Relaxed structures from a DFT study of one Sb atom on free-standing pristine monolayer 1H-MoTe2

They can include metastable forms and reference structures, such as a clean host or a free molecule. Learned potentials proposed many of the starting structures, and made any amorphous part.

A slab (Mo21SbTe42, net moment 1 μB), relaxed in r2SCAN+rVV10:
64
Lattice="15.928 3.0653 0 -10.6187 12.2614 0 0 0 18" pbc="T T F"
Te 1.79 1.018 5.914
Te -3.546 4.1 5.921
Te 0.004 4.105 5.908
Te 3.537 4.085 5.95
Te 7.074 4.086 5.932
Te 10.605 4.084 5.92
Te -5.312 7.159 5.936
Te 1.771 7.156 5.931
Te 5.309 7.153 5.933
Te -3.539 10.217 5.939
Te -0.005 10.212 5.935
Te 7.082 10.214 5.934
Te -5.301 13.281 5.937
Te 1.758 13.271 5.91
Te 5.322 13.27 5.917
Te 14.157 4.088 5.983
Te -1.773 7.146 5.958
Te 8.853 7.151 5.954
Te -7.081 10.221 5.957
Te 3.539 10.221 5.95
Te -1.763 13.285 5.959
Mo 3.542 2.025 7.734
Mo 0.07 2.091 7.71
Mo 7.071 2.054 7.739
Mo 10.65 2.058 7.738
Mo -1.767 5.077 7.736
Mo 1.75 5.117 7.73
Mo 5.317 5.115 7.734
Mo 8.845 5.086 7.733
Mo 12.32 5.146 7.729
Mo -3.554 8.179 7.741
Mo 0.012 8.176 7.737
Mo 3.54 8.164 7.733
Mo 7.069 8.178 7.735
Mo 10.636 8.19 7.736
Mo -5.297 11.247 7.74
Mo -1.769 11.224 7.74
Mo 5.327 11.247 7.734
Mo 8.845 11.228 7.739
Mo -8.871 11.254 7.734
Mo 1.751 11.252 7.731
Mo 3.532 14.223 7.716
Te 14.163 4.086 9.396
Te 1.773 1.029 9.542
Te 5.312 1.024 9.54
Te -3.546 4.096 9.549
Te 0.006 4.083 9.548
Te 3.535 4.088 9.517
Te 7.074 4.09 9.539
Te 10.608 4.089 9.55
Te -1.769 7.142 9.519
Te -5.313 7.157 9.544
Te 1.772 7.151 9.535
Te 5.307 7.153 9.535
Te 8.85 7.15 9.517
Te -7.087 10.224 9.52
Te -3.539 10.217 9.542
Te 0.001 10.215 9.538
Te 3.537 10.22 9.517
Te 7.078 10.213 9.538
Te -1.759 13.287 9.52
Te 5.308 13.275 9.542
Te 1.775 13.278 9.55
Sb 14.104 4.131 12.092

A slab (Mo21SbTe42, net moment 1 μB), relaxed in r2SCAN+rVV10:
64
Lattice="15.928 3.0653 0 -10.6187 12.2614 0 0 0 18" pbc="T T F"
Te 1.766 1.021 5.842
Te -3.541 4.093 5.826
Te -0.004 4.08 5.838
Te 3.536 4.09 5.824
Te 7.076 4.085 5.824
Te 10.615 4.084 5.823
Te 14.158 4.086 5.842
Te 1.764 7.147 5.831
Te -5.313 7.159 5.832
Te -1.772 7.151 5.835
Te 5.307 7.154 5.824
Te 8.849 7.153 5.824
Te -7.086 10.223 5.838
Te -3.542 10.219 5.835
Te 0 10.218 5.835
Te 3.533 10.215 5.826
Te 7.081 10.218 5.824
Te -5.306 13.28 5.826
Te -1.765 13.282 5.831
Te 1.775 13.285 5.838
Te 5.308 13.285 5.843
Mo -0.002 2.042 7.642
Mo 7.081 2.043 7.623
Mo 10.621 2.045 7.629
Mo 3.551 2.051 7.617
Mo -1.772 5.106 7.631
Mo 1.768 5.104 7.63
Mo 5.307 5.11 7.619
Mo 8.845 5.108 7.619
Mo 12.374 5.117 7.617
Mo -3.542 8.175 7.63
Mo -0.002 8.172 7.63
Mo 3.535 8.171 7.623
Mo 7.08 8.174 7.619
Mo 10.616 8.177 7.623
Mo -8.85 11.24 7.642
Mo -5.313 11.241 7.632
Mo -1.77 11.24 7.629
Mo 1.771 11.24 7.631
Mo 5.308 11.224 7.617
Mo 8.843 11.243 7.63
Mo 3.539 14.305 7.642
Te 1.776 1.027 9.43
Te 5.313 1.026 9.422
Te -0.002 4.09 9.433
Te 3.545 4.089 9.421
Te 7.077 4.089 9.416
Te 10.612 4.092 9.421
Te 14.148 4.091 9.43
Te 1.769 7.15 9.423
Te -5.314 7.152 9.423
Te -1.773 7.152 9.426
Te 5.31 7.152 9.416
Te 8.846 7.151 9.416
Te 12.38 7.155 9.423
Te -7.078 10.216 9.434
Te -3.54 10.219 9.426
Te -0.001 10.216 9.426
Te 3.539 10.211 9.423
Te 7.076 10.211 9.422
Te -1.77 13.286 9.423
Te 1.766 13.282 9.433
Te 5.308 13.274 9.43
Sb 0 0.006 12.177

A slab (Mo21SbTe42, net moment 1 μB), relaxed in r2SCAN+rVV10:
64
Lattice="15.928 3.0653 0 -10.6187 12.2614 0 0 0 18" pbc="T T F"
Te 1.767 1.023 5.673
Te 5.308 1.024 5.669
Te -0.002 4.086 5.673
Te 3.539 4.088 5.668
Te 7.078 4.088 5.668
Te 10.618 4.088 5.669
Te 14.158 4.088 5.673
Te -5.311 7.154 5.668
Te -1.773 7.152 5.669
Te 1.768 7.152 5.669
Te 5.308 7.153 5.668
Te 8.847 7.153 5.668
Te 12.385 7.154 5.668
Te -7.082 10.218 5.669
Te -3.543 10.22 5.669
Te -0.003 10.216 5.669
Te 3.537 10.218 5.668
Te 7.077 10.218 5.668
Te -1.77 13.284 5.67
Te 1.769 13.282 5.669
Te 5.308 13.282 5.667
Mo -0.002 2.044 7.473
Mo 3.541 2.048 7.465
Mo 7.079 2.044 7.465
Mo 10.619 2.045 7.466
Mo -1.777 5.11 7.465
Mo 1.773 5.11 7.465
Mo 5.309 5.11 7.465
Mo 8.847 5.109 7.465
Mo 12.384 5.113 7.465
Mo -7.081 8.174 7.464
Mo -3.543 8.176 7.465
Mo -0.002 8.172 7.466
Mo 3.538 8.175 7.464
Mo 7.077 8.175 7.464
Mo 10.616 8.176 7.465
Mo -8.853 11.236 7.465
Mo -5.313 11.242 7.466
Mo -1.771 11.24 7.465
Mo 1.767 11.238 7.465
Mo 5.307 11.239 7.465
Mo 3.54 14.301 7.465
Te 1.771 1.02 9.261
Te 5.309 1.023 9.262
Te -0.002 4.091 9.261
Te 3.542 4.09 9.265
Te 7.078 4.088 9.261
Te 10.616 4.088 9.262
Te 14.153 4.086 9.261
Te -5.312 7.153 9.261
Te -1.774 7.154 9.262
Te 1.769 7.153 9.262
Te 5.308 7.153 9.26
Te 8.847 7.153 9.26
Te 12.383 7.155 9.265
Te -7.081 10.217 9.262
Te -3.542 10.22 9.261
Te -0.002 10.217 9.261
Te 3.538 10.217 9.261
Te 7.077 10.217 9.26
Te -1.77 13.284 9.261
Te 1.768 13.281 9.262
Te 5.308 13.279 9.265
Sb -0.003 2.04 12.333

A slab (Mo21SbTe42, net moment 1 μB), relaxed in r2SCAN+rVV10:
64
Lattice="15.928 3.0653 0 -10.6187 12.2614 0 0 0 18" pbc="T T F"
Te 14.139 4.049 5.907
Te -0.008 4.074 5.913
Te 3.543 4.072 5.916
Te 10.612 4.054 5.932
Te -5.308 7.116 5.933
Te -1.774 7.128 5.937
Te 5.309 7.124 5.934
Te 8.847 7.12 5.933
Te -7.072 10.175 5.921
Te -0.002 10.186 5.94
Te 3.533 10.18 5.936
Te -5.294 13.246 5.91
Te -1.765 13.249 5.936
Te 5.299 13.239 5.923
Te 1.768 0.987 5.984
Te 7.074 4.052 5.951
Te 1.766 7.117 5.957
Te 12.389 7.119 5.95
Te -3.546 10.19 5.96
Te 7.077 10.189 5.955
Te 1.775 13.251 5.959
Mo -0.079 2.048 7.71
Mo 3.613 2.046 7.715
Mo 7.076 1.989 7.732
Mo 1.767 5.049 7.734
Mo -1.757 5.088 7.734
Mo 5.292 5.087 7.734
Mo 8.856 5.082 7.734
Mo 12.389 5.054 7.729
Mo -3.546 8.129 7.739
Mo -0.015 8.149 7.741
Mo 3.55 8.145 7.739
Mo 7.079 8.131 7.736
Mo 10.607 8.146 7.735
Mo -7.059 8.15 7.735
Mo -8.849 11.13 7.731
Mo -5.339 11.226 7.738
Mo -1.759 11.216 7.741
Mo 1.77 11.191 7.741
Mo 5.285 11.214 7.737
Mo -0.01 14.282 7.737
Mo 3.565 14.291 7.737
Te 1.766 0.995 9.396
Te -0.01 4.053 9.542
Te 3.545 4.056 9.543
Te 7.076 4.052 9.517
Te 10.617 4.058 9.536
Te 14.156 4.063 9.548
Te -5.31 7.114 9.54
Te -1.775 7.122 9.54
Te 1.767 7.11 9.52
Te 5.312 7.121 9.538
Te 8.848 7.118 9.536
Te 12.389 7.116 9.516
Te -3.55 10.192 9.521
Te -0.002 10.186 9.543
Te 3.535 10.179 9.544
Te 7.078 10.188 9.518
Te -1.77 13.253 9.539
Te 1.776 13.257 9.52
Te -7.077 10.175 9.551
Te 5.303 13.241 9.55
Te -5.31 13.258 9.55
Sb 1.769 0.929 12.093

A slab (Mo21SbTe42, net moment 1 μB), relaxed in r2SCAN+rVV10:
64
Lattice="15.928 3.0653 0 -10.6187 12.2614 0 0 0 18" pbc="T T F"
Te 1.828 1.512 6.738
Te -5.159 7.06 7.106
Te 3.362 10.139 7.114
Te 1.641 13.234 7.133
Te 5.283 1.055 7.222
Te -3.506 4.052 7.18
Te 7.099 4.148 7.186
Te 10.642 4.082 7.212
Te -0.003 4.208 7.183
Te 3.587 4.22 7.247
Te -1.744 7.166 7.206
Te 1.755 7.189 7.166
Te 5.331 7.245 7.187
Te 8.868 7.183 7.225
Te -6.902 10.151 7.195
Te -3.512 10.194 7.163
Te -0.066 10.223 7.194
Te 5.094 13.186 7.189
Te -1.833 13.308 7.224
Te 14.256 4.071 7.302
Te 7.075 10.348 7.284
Mo 3.479 2.126 9
Mo 7.026 2.126 9
Mo 0.186 2.22 9
Mo -1.794 5.126 9
Mo 8.872 5.118 9
Mo 12.405 5.128 9
Mo 1.748 5.225 9
Mo 5.394 5.237 9
Mo -6.728 8.044 9
Mo -3.519 8.164 9
Mo 0.018 8.196 9
Mo 3.498 8.177 9
Mo 7.083 8.233 9
Mo 10.689 8.171 9
Mo 4.944 11.095 9
Mo -1.821 11.226 9
Mo 1.687 11.214 9
Mo -5.162 11.275 9
Sb -8.9 12.224 9
Mo 7.065 12.63 9
Mo 3.296 14.197 9
Mo -0.028 14.283 9
Te 14.256 4.071 10.699
Te 7.075 10.348 10.717
Te 5.283 1.055 10.779
Te -3.506 4.052 10.82
Te 7.099 4.148 10.815
Te 10.642 4.082 10.789
Te -0.002 4.208 10.818
Te 3.587 4.22 10.753
Te -1.744 7.166 10.794
Te 1.755 7.189 10.835
Te 5.331 7.245 10.813
Te 8.868 7.183 10.776
Te -6.902 10.152 10.806
Te -3.512 10.194 10.837
Te -0.066 10.223 10.807
Te 5.094 13.186 10.811
Te -1.833 13.308 10.776
Te -5.159 7.06 10.895
Te 3.362 10.14 10.887
Te 1.641 13.234 10.867
Te 1.828 1.511 11.262

A slab (Mo21SbTe42, net moment 1 μB), relaxed in r2SCAN+rVV10:
64
Lattice="15.928 3.0653 0 -10.6187 12.2614 0 0 0 18" pbc="T T F"
Sb -0.004 0.017 5.828
Te 1.774 1.04 8.566
Te 5.311 1.04 8.573
Te -3.55 4.102 8.573
Te -0.004 4.103 8.562
Te 3.542 4.102 8.575
Te 7.075 4.102 8.579
Te 10.61 4.105 8.574
Te 14.146 4.104 8.567
Te -5.316 7.166 8.571
Te -1.775 7.165 8.569
Te 1.768 7.163 8.572
Te 5.307 7.165 8.579
Te 8.844 7.164 8.579
Te -7.081 10.23 8.563
Te -3.543 10.232 8.569
Te -0.003 10.23 8.569
Te 3.537 10.224 8.573
Te 7.074 10.224 8.575
Te -1.772 13.299 8.572
Te 1.764 13.295 8.563
Te 5.306 13.287 8.566
Mo -0.004 2.056 10.354
Mo 3.549 2.063 10.379
Mo 7.079 2.056 10.372
Mo 10.619 2.059 10.366
Mo -1.774 5.119 10.364
Mo 1.765 5.118 10.366
Mo 5.306 5.124 10.375
Mo 8.844 5.121 10.376
Mo 12.371 5.129 10.379
Mo -7.086 8.189 10.366
Mo -3.545 8.188 10.365
Mo -0.004 8.186 10.365
Mo 3.534 8.184 10.372
Mo 7.076 8.186 10.376
Mo 10.613 8.191 10.372
Mo 5.305 11.239 10.379
Mo -8.854 11.254 10.355
Mo -5.314 11.255 10.364
Mo -1.772 11.253 10.366
Mo 1.768 11.253 10.364
Mo 3.537 14.318 10.355
Te 1.764 1.034 12.154
Te 5.311 1.032 12.17
Te -3.544 4.106 12.169
Te -0.006 4.094 12.158
Te 3.534 4.104 12.171
Te 7.075 4.099 12.171
Te 10.613 4.097 12.172
Te 14.156 4.099 12.154
Te -5.315 7.171 12.164
Te -1.774 7.164 12.16
Te 1.762 7.161 12.164
Te 5.304 7.167 12.171
Te 8.847 7.166 12.171
Te -7.087 10.235 12.158
Te -3.544 10.232 12.16
Te -0.003 10.231 12.16
Te 3.531 10.228 12.169
Te 7.079 10.23 12.172
Te -1.768 13.295 12.163
Te 1.772 13.297 12.158
Te 5.306 13.299 12.155

A slab (Mo21SbTe42, net moment 1 μB), relaxed in r2SCAN+rVV10:
64
Lattice="15.928 3.0653 0 -10.6187 12.2614 0 0 0 18" pbc="T T F"
Te 5.567 12.997 7.013
Te -3.545 4.303 7.103
Te 14.102 4.412 7.105
Te -6.974 10.162 7.142
Te -1.897 13.182 7.086
Te 1.789 0.994 7.241
Te 7.102 4.042 7.202
Te 3.549 4.077 7.197
Te 0.019 4.185 7.171
Te 5.357 7.102 7.203
Te 8.908 7.085 7.178
Te -5.289 7.166 7.183
Te -1.74 7.194 7.174
Te 1.804 7.163 7.205
Te 7.188 10.095 7.184
Te -3.536 10.182 7.19
Te -0.027 10.186 7.166
Te 3.588 10.168 7.206
Te 1.717 13.162 7.23
Te -5.327 13.259 7.2
Te 10.696 4.014 7.276
Mo 3.558 2.044 8.999
Mo 7.084 1.984 8.992
Mo 0.019 2.217 9.003
Mo 12.669 2.923 8.996
Mo 1.789 5.124 8.998
Mo 5.331 5.06 8.994
Mo 8.872 5.073 8.991
Mo -1.779 5.193 8.995
Mo 12.407 5.52 8.996
Mo 3.594 8.142 8.994
Mo 7.174 8.079 8.993
Mo -7.024 8.159 8.995
Mo -3.516 8.154 8.992
Mo -0.004 8.181 8.992
Mo 10.624 8.203 8.992
Mo -8.65 11.084 9.001
Mo 1.743 11.073 8.991
Mo 5.446 11.054 8.997
Mo -5.288 11.204 8.995
Mo -1.798 11.222 8.99
Mo -0.268 14.033 8.99
Sb 4.627 14.678 9.003
Te 10.693 4.012 10.709
Te 1.793 0.994 10.764
Te 7.105 4.041 10.782
Te 3.552 4.08 10.798
Te 0.017 4.192 10.828
Te 5.357 7.103 10.784
Te 8.909 7.084 10.806
Te -5.286 7.165 10.803
Te -1.74 7.197 10.812
Te 1.803 7.168 10.783
Te 7.19 10.092 10.807
Te -3.531 10.181 10.794
Te -0.028 10.187 10.814
Te 3.584 10.168 10.781
Te 1.711 13.159 10.755
Te -5.32 13.259 10.792
Te -3.548 4.306 10.886
Te 14.094 4.415 10.895
Te -6.968 10.159 10.853
Te -1.895 13.181 10.893
Te 5.567 12.993 10.987
